Relaxed structures: Co(0001) on NaCl(110) (rock salt structure)

The metal film is strained to fit the substrate, and the learned potential PET-MAD placed it. DFT then relaxed the substrate's upper half and the film's two nearest planes, with the rest of the film rigid.

The substrate's slab alone (20 Cl and 20 Na atoms), relaxed in r2SCAN+rVV10:
40
Lattice="3.9366 5.5672 0 -11.8098 5.5672 0 0 0 27.1607" pbc="T T F"
Cl -9.835 5.567 5.5
Cl -5.898 5.567 5.5
Cl -1.961 5.567 5.5
Cl 1.975 5.567 5.5
Na -5.91 2.788 5.679
Na -1.974 2.788 5.679
Na 1.963 2.788 5.679
Na -5.91 8.355 5.679
Na -11.8 5.569 7.423
Na -7.864 5.569 7.423
Na -3.927 5.569 7.423
Na 0.01 5.57 7.423
Cl -3.937 2.784 7.505
Cl 0 2.784 7.505
Cl -7.873 8.351 7.505
Cl -3.937 8.351 7.505
Na -5.905 2.784 9.481
Na -1.968 2.784 9.481
Na 1.968 2.784 9.481
Cl -9.841 5.567 9.481
Cl -5.905 5.567 9.481
Cl -1.968 5.567 9.481
Cl 1.968 5.567 9.481
Na -5.905 8.351 9.481
Cl -3.937 2.785 11.452
Cl -0.001 2.785 11.452
Na -7.887 5.572 11.539
Na -3.95 5.572 11.539
Na -0.014 5.572 11.539
Na 3.923 5.572 11.539
Cl -7.874 8.352 11.452
Cl -3.937 8.352 11.452
Na -5.911 2.795 13.275
Na -1.974 2.795 13.275
Na 1.963 2.795 13.275
Na -5.91 8.362 13.275
Cl -9.856 5.567 13.451
Cl -5.92 5.567 13.451
Cl -1.983 5.567 13.451
Cl 1.954 5.567 13.451

The strained film alone (64 Co atoms), relaxed in r2SCAN+rVV10:
64
Lattice="3.9366 5.5672 0 -11.8098 5.5672 0 0 0 27.1607" pbc="T T F"
Co 0.04 0.503 15.795
Co -1.682 2.243 15.795
Co 0.778 2.938 15.795
Co -5.865 3.286 15.795
Co -3.405 3.982 15.795
Co -0.944 4.678 15.795
Co -7.587 5.026 15.795
Co 1.516 5.374 15.795
Co -5.127 5.722 15.795
Co -2.667 6.418 15.795
Co -9.309 6.766 15.795
Co -0.206 7.114 15.795
Co -6.849 7.462 15.795
Co -4.389 8.158 15.795
Co -8.571 9.201 15.795
Co -6.111 9.897 15.795
Co -0.258 1.937 17.696
Co -4.441 2.98 17.696
Co -1.981 3.676 17.696
Co 0.48 4.372 17.696
Co -6.163 4.72 17.696
Co 2.94 5.068 17.696
Co -3.703 5.416 17.696
Co -10.346 5.764 17.696
Co -1.243 6.112 17.696
Co -7.886 6.46 17.696
Co 1.218 6.808 17.696
Co -5.425 7.156 17.696
Co -2.965 7.852 17.696
Co -9.608 8.2 17.696
Co -7.147 8.896 17.696
Co -4.687 9.591 17.696
Co 0.038 0.502 19.707
Co -1.684 2.241 19.707
Co 0.776 2.937 19.707
Co -5.867 3.285 19.707
Co -3.407 3.981 19.707
Co -0.946 4.677 19.707
Co -7.589 5.025 19.707
Co 1.514 5.373 19.707
Co -5.129 5.721 19.707
Co -2.668 6.417 19.707
Co -9.312 6.765 19.707
Co -0.208 7.113 19.707
Co -6.851 7.46 19.707
Co -4.391 8.156 19.707
Co -8.573 9.2 19.707
Co -6.113 9.896 19.707
Co -0.29 1.893 21.711
Co -4.473 2.937 21.711
Co -2.012 3.633 21.711
Co 0.448 4.329 21.711
Co -6.195 4.677 21.711
Co 2.908 5.025 21.711
Co -3.735 5.373 21.711
Co -10.378 5.721 21.711
Co -1.274 6.069 21.711
Co -7.917 6.417 21.711
Co 1.186 6.765 21.711
Co -5.457 7.113 21.711
Co -2.997 7.809 21.711
Co -9.64 8.156 21.711
Co -7.179 8.852 21.711
Co -4.719 9.548 21.711
